Relaxed structures: P-3m1 SrMg2N2(10-11) on P63/mmc WSe2(0001)

4 cells of SrMg2N2(10-11) on 11 of WSe2(0001), with [1-10-1] along [5-4-10]; the film is strained by +4.6% and −2.5% in the plane and −0.3% along its normal. The learned potential PET-MAD placed the film on the substrate, for up to three pairs of terminations. DFT then relaxed up to 6 Å on each side of the interface, with the rest of the substrate held and the rest of the film rigid, and the same atoms of each slab alone.

The interface (56 Mg, 56 N, 88 Se, 28 Sr and 44 W atoms), relaxed in r2SCAN+rVV10:
272
Lattice="-1.6497 8.5719 0 -11.5476 -2.8573 0 0 0 57.6" pbc="T T F"
Se -9.892 -1.912 6.834
Se -11.541 0.946 6.834
Se -8.242 0.946 6.834
Se -4.943 0.946 6.834
Se -1.643 0.946 6.834
Se -9.892 3.803 6.834
Se -6.592 3.803 6.834
Se -3.293 3.803 6.834
Se -8.242 6.66 6.834
Se -4.943 6.66 6.834
Se -1.643 6.66 6.834
W -11.544 -0.959 8.497
W -8.245 -0.959 8.497
W -4.945 -0.959 8.497
W -9.894 1.898 8.497
W -6.595 1.898 8.497
W -3.296 1.898 8.497
W -11.544 4.755 8.497
W -8.245 4.755 8.497
W -4.945 4.755 8.497
W -1.646 4.755 8.497
W -3.296 7.613 8.497
Se -9.894 -1.912 10.158
Se -11.544 0.945 10.158
Se -8.245 0.945 10.158
Se -4.945 0.945 10.158
Se -1.646 0.945 10.158
Se -9.894 3.803 10.158
Se -6.595 3.802 10.158
Se -3.296 3.802 10.158
Se -8.245 6.66 10.158
Se -4.945 6.66 10.158
Se -1.646 6.66 10.158
Se -11.548 -0.952 13.473
Se -8.248 -0.952 13.473
Se -4.949 -0.952 13.473
Se -9.898 1.905 13.473
Se -6.599 1.905 13.473
Se -3.299 1.905 13.473
Se -11.548 4.762 13.473
Se -8.248 4.762 13.473
Se -4.949 4.762 13.473
Se -1.65 4.762 13.473
Se -3.299 7.619 13.473
W -9.898 -1.905 15.14
W -11.548 0.952 15.14
W -8.248 0.952 15.14
W -4.949 0.952 15.14
W -1.65 0.952 15.14
W -9.898 3.81 15.14
W -6.599 3.81 15.14
W -3.299 3.81 15.14
W -8.248 6.667 15.14
W -4.949 6.667 15.14
W -1.65 6.667 15.14
Se -11.548 -0.952 16.806
Se -8.248 -0.952 16.806
Se -4.949 -0.952 16.806
Se -9.898 1.905 16.806
Se -6.599 1.905 16.806
Se -3.299 1.905 16.806
Se -11.548 4.762 16.806
Se -8.248 4.762 16.806
Se -4.949 4.762 16.806
Se -1.65 4.762 16.806
Se -3.299 7.619 16.806
Se -9.898 -1.905 20.015
Se -11.548 0.952 20.015
Se -8.248 0.952 20.015
Se -4.949 0.952 20.015
Se -1.65 0.952 20.015
Se -9.898 3.81 20.015
Se -6.599 3.81 20.015
Se -3.299 3.81 20.015
Se -8.248 6.667 20.015
Se -4.949 6.667 20.015
Se -1.65 6.667 20.015
W -11.548 -0.952 21.681
W -8.248 -0.952 21.681
W -4.949 -0.952 21.681
W -9.898 1.905 21.681
W -6.599 1.905 21.681
W -3.299 1.905 21.681
W -11.548 4.762 21.681
W -8.248 4.762 21.681
W -4.949 4.762 21.681
W -1.65 4.762 21.681
W -3.299 7.619 21.681
Se -9.898 -1.905 23.348
Se -11.548 0.952 23.348
Se -8.248 0.952 23.348
Se -4.949 0.952 23.348
Se -1.65 0.952 23.348
Se -9.898 3.81 23.348
Se -6.599 3.81 23.348
Se -3.299 3.81 23.348
Se -8.248 6.667 23.348
Se -4.949 6.667 23.348
Se -1.65 6.667 23.348
Se -11.531 -0.926 26.6
Se -8.227 -0.928 26.615
Se -4.931 -0.94 26.614
Se -9.878 1.927 26.608
Se -6.576 1.927 26.613
Se -3.287 1.921 26.606
Se -11.525 4.785 26.618
Se -8.224 4.781 26.619
Se -4.922 4.784 26.61
Se -1.622 4.786 26.608
Se -3.281 7.636 26.604
W -9.889 -1.872 28.275
W -11.524 0.974 28.279
W -8.233 0.983 28.278
W -4.933 0.964 28.28
W -1.634 0.972 28.262
W -9.875 3.821 28.283
W -6.566 3.829 28.281
W -3.267 3.828 28.272
W -8.229 6.686 28.287
W -4.924 6.686 28.281
W -1.635 6.689 28.279
Se -11.542 -0.935 29.945
Se -8.238 -0.92 29.94
Se -3.282 1.925 29.948
Se -11.527 4.787 29.941
Se -4.906 4.779 29.947
Se -4.926 -0.939 29.957
Se -9.876 1.923 29.967
Se -6.58 1.926 29.955
Se -8.218 4.778 29.951
Se -1.627 4.787 29.954
Se -3.279 7.648 29.953
Mg -8.776 -0.581 32.729
Mg -12.097 0.848 32.734
Mg -3.858 5.124 32.735
Mg -7.145 6.565 32.725
Sr -2.174 0.843 33.098
Sr -8.748 3.725 33.128
Sr -5.446 2.299 33.151
Sr -12.032 5.17 33.198
N -10.802 -0.682 33.261
N -2.577 3.583 33.255
N -5.884 5.021 33.267
N -9.162 6.446 33.268
N -4.664 -0.172 33.648
N -7.964 1.251 33.647
N -11.275 2.677 33.649
N -3.034 6.954 33.648
Mg -6.707 -0.334 34.325
Mg -10.007 1.094 34.316
Mg -1.77 5.38 34.318
Mg -5.072 6.805 34.326
Mg -11.185 -1.137 35.3
Mg -2.928 3.131 35.294
Mg -6.239 4.567 35.303
Mg -9.519 5.995 35.304
N -1.695 1.567 35.991
N -4.997 2.993 35.983
N -8.296 4.42 35.993
N -11.597 5.85 35.977
Sr -4.303 0.472 36.173
Sr -7.607 1.898 36.17
Sr -10.906 3.322 36.173
Sr -2.665 7.614 36.17
N -7.014 -0.731 36.367
N -10.315 0.7 36.364
N -2.067 4.985 36.364
N -5.367 6.414 36.369
Mg -9.069 -0.884 36.994
Mg -0.823 3.403 36.999
Mg -4.119 4.828 36.994
Mg -7.417 6.26 37.002
Mg -1.935 1.225 38.114
Mg -5.234 2.654 38.114
Mg -8.534 4.082 38.114
Mg -11.833 5.511 38.114
N -4 1.058 38.797
N -7.3 2.487 38.797
N -10.599 3.916 38.797
N -2.351 8.201 38.797
Sr -6.657 -0.095 38.952
Sr -9.957 1.334 38.952
Sr -1.708 5.62 38.952
Sr -5.008 7.048 38.952
N -9.312 -1.248 39.109
N -1.063 3.038 39.109
N -4.363 4.467 39.109
N -7.662 5.896 39.109
Mg -11.377 -1.415 39.791
Mg -3.129 2.871 39.791
Mg -6.428 4.3 39.791
Mg -9.728 5.729 39.791
Mg -4.229 0.684 40.905
Mg -7.528 2.113 40.905
Mg -10.828 3.541 40.905
Mg -2.579 7.827 40.905
N -6.294 0.517 41.588
N -9.594 1.946 41.588
N -1.345 6.232 41.588
N -4.645 7.661 41.588
Sr -8.951 -0.636 41.743
Sr -0.703 3.65 41.743
Sr -4.002 5.079 41.743
Sr -7.302 6.507 41.743
N -11.606 -1.789 41.9
N -3.357 2.498 41.9
N -6.657 3.926 41.9
N -9.956 5.355 41.9
Mg -2.124 0.902 42.582
Mg -5.423 2.33 42.582
Mg -8.722 3.759 42.582
Mg -12.022 5.188 42.582
Mg -6.523 0.143 43.696
Mg -9.822 1.572 43.696
Mg -1.574 5.858 43.696
Mg -4.873 7.286 43.696
N -8.588 -0.024 44.379
N -11.887 1.405 44.379
N -3.639 5.691 44.379
N -6.939 7.12 44.379
Sr -11.245 -1.177 44.533
Sr -2.997 3.109 44.533
Sr -6.296 4.538 44.533
Sr -9.596 5.966 44.533
N -2.352 0.528 44.691
N -5.651 1.956 44.691
N -8.95 3.385 44.691
N -12.25 4.814 44.691
Mg -4.417 0.361 45.373
Mg -7.717 1.789 45.373
Mg -11.016 3.218 45.373
Mg -2.768 7.504 45.373
Mg -8.837 -0.387 46.484
Mg -12.137 1.042 46.484
Mg -3.888 5.328 46.484
Mg -7.188 6.757 46.484
N -10.889 -0.539 47.119
N -2.64 3.747 47.119
N -5.94 5.175 47.119
N -9.239 6.604 47.119
Sr -2.034 1.125 47.305
Sr -5.333 2.554 47.305
Sr -8.633 3.983 47.305
Sr -11.932 5.411 47.305
N -4.662 0.014 47.506
N -7.962 1.443 47.506
N -11.261 2.871 47.506
N -3.013 7.157 47.506
Mg -6.73 -0.139 48.19
Mg -10.029 1.29 48.19
Mg -1.781 5.576 48.19
Mg -5.08 7.004 48.19
Mg -11.179 -0.955 49.172
Mg -2.931 3.331 49.172
Mg -6.23 4.76 49.172
Mg -9.53 6.188 49.172
N -1.667 1.765 49.849
N -4.966 3.193 49.849
N -8.266 4.622 49.849
N -11.565 6.051 49.849
N -7.056 -0.571 50.253
Sr -4.261 0.707 50.291
N -10.355 0.858 50.253
Sr -7.56 2.136 50.291
Sr -10.86 3.565 50.291
N -2.107 5.144 50.253
N -5.406 6.573 50.253
Sr -2.612 7.851 50.291
Mg -9.09 -0.696 50.752
Mg -0.842 3.59 50.752
Mg -4.141 5.019 50.752
Mg -7.441 6.447 50.752

The strained slab of P-3m1 SrMg2N2(10-11) alone (56 Mg, 56 N and 28 Sr atoms), relaxed in r2SCAN+rVV10:
140
Lattice="-1.6497 8.5719 0 -11.5476 -2.8573 0 0 0 32" pbc="T T F"
Mg -8.795 -0.566 7.008
Mg -12.095 0.861 7.008
Mg -3.848 5.146 7.008
Mg -7.147 6.575 7.008
N -10.828 -0.695 7.499
Sr -2.1 0.886 7.467
Sr -5.401 2.314 7.466
N -2.58 3.591 7.498
Sr -8.697 3.746 7.469
N -5.881 5.019 7.499
Sr -11.993 5.177 7.469
N -9.181 6.448 7.5
N -4.675 -0.172 7.904
N -7.972 1.257 7.905
N -11.272 2.686 7.905
N -3.026 6.971 7.905
Mg -6.711 -0.315 8.576
Mg -10.01 1.115 8.575
Mg -1.762 5.401 8.574
Mg -5.063 6.829 8.575
Mg -11.164 -1.129 9.56
Mg -2.915 3.157 9.558
Mg -6.215 4.585 9.56
Mg -9.514 6.014 9.561
N -1.689 1.568 10.227
N -4.987 2.996 10.227
N -8.287 4.425 10.227
N -11.586 5.854 10.227
Sr -4.307 0.467 10.437
Sr -7.607 1.894 10.438
Sr -10.908 3.323 10.438
Sr -2.66 7.608 10.437
N -7.009 -0.73 10.62
N -10.308 0.7 10.62
N -2.059 4.986 10.619
N -5.359 6.414 10.62
Mg -9.061 -0.879 11.258
Mg -0.812 3.407 11.257
Mg -4.111 4.835 11.257
Mg -7.41 6.264 11.258
Mg -1.927 1.229 12.37
Mg -5.226 2.658 12.37
Mg -8.526 4.086 12.37
Mg -11.825 5.515 12.37
N -3.992 1.062 13.053
N -7.292 2.491 13.053
N -10.591 3.919 13.053
N -2.343 8.205 13.053
Sr -6.649 -0.091 13.208
Sr -9.949 1.338 13.208
Sr -1.7 5.624 13.208
Sr -5 7.052 13.208
N -9.304 -1.244 13.365
N -1.055 3.042 13.365
N -4.355 4.471 13.365
N -7.654 5.9 13.365
Mg -11.369 -1.411 14.048
Mg -3.121 2.875 14.048
Mg -6.42 4.304 14.048
Mg -9.72 5.732 14.048
Mg -4.221 0.688 15.161
Mg -7.52 2.117 15.161
Mg -10.82 3.545 15.161
Mg -2.571 7.831 15.161
N -6.286 0.521 15.844
N -9.586 1.95 15.844
N -1.337 6.236 15.844
N -4.637 7.664 15.844
Sr -8.943 -0.632 15.999
Sr -12.243 0.797 15.999
Sr -3.994 5.083 15.999
Sr -7.294 6.511 15.999
N -11.598 -1.785 16.156
N -3.349 2.501 16.156
N -6.649 3.93 16.156
N -9.948 5.359 16.156
Mg -2.116 0.906 16.838
Mg -5.415 2.334 16.838
Mg -8.714 3.763 16.838
Mg -12.014 5.191 16.838
Mg -6.515 0.147 17.952
Mg -9.814 1.576 17.952
Mg -1.566 5.862 17.952
Mg -4.865 7.29 17.952
N -8.58 -0.02 18.635
N -11.879 1.409 18.635
N -3.631 5.695 18.635
N -6.931 7.123 18.635
Sr -11.237 -1.173 18.79
Sr -2.989 3.113 18.79
Sr -6.288 4.542 18.79
Sr -9.588 5.97 18.79
N -2.344 0.532 18.947
N -5.643 1.96 18.947
N -8.942 3.389 18.947
N -12.242 4.818 18.947
Mg -4.409 0.365 19.629
Mg -7.709 1.793 19.629
Mg -11.008 3.222 19.629
Mg -2.76 7.508 19.629
Mg -8.829 -0.383 20.74
Mg -12.129 1.046 20.74
Mg -3.88 5.332 20.74
Mg -7.18 6.761 20.74
N -10.881 -0.535 21.375
N -2.632 3.751 21.375
N -5.932 5.179 21.375
N -9.231 6.608 21.375
Sr -2.026 1.129 21.561
Sr -5.325 2.558 21.561
Sr -8.625 3.986 21.561
Sr -11.924 5.415 21.561
N -4.654 0.018 21.762
N -7.954 1.447 21.762
N -11.253 2.875 21.762
N -3.005 7.161 21.762
Mg -6.722 -0.135 22.446
Mg -10.021 1.294 22.446
Mg -1.773 5.58 22.446
Mg -5.072 7.008 22.446
Mg -11.171 -0.951 23.428
Mg -2.923 3.335 23.428
Mg -6.222 4.763 23.428
Mg -9.522 6.192 23.428
N -1.659 1.768 24.105
N -4.958 3.197 24.105
N -8.258 4.626 24.105
N -11.557 6.054 24.105
N -7.048 -0.567 24.509
Sr -4.253 0.711 24.547
N -10.347 0.862 24.509
Sr -7.552 2.14 24.547
Sr -10.852 3.568 24.547
N -2.099 5.148 24.509
N -5.398 6.576 24.509
Sr -2.604 7.854 24.547
Mg -9.082 -0.692 25.008
Mg -0.834 3.594 25.008
Mg -4.133 5.022 25.008
Mg -7.433 6.451 25.008
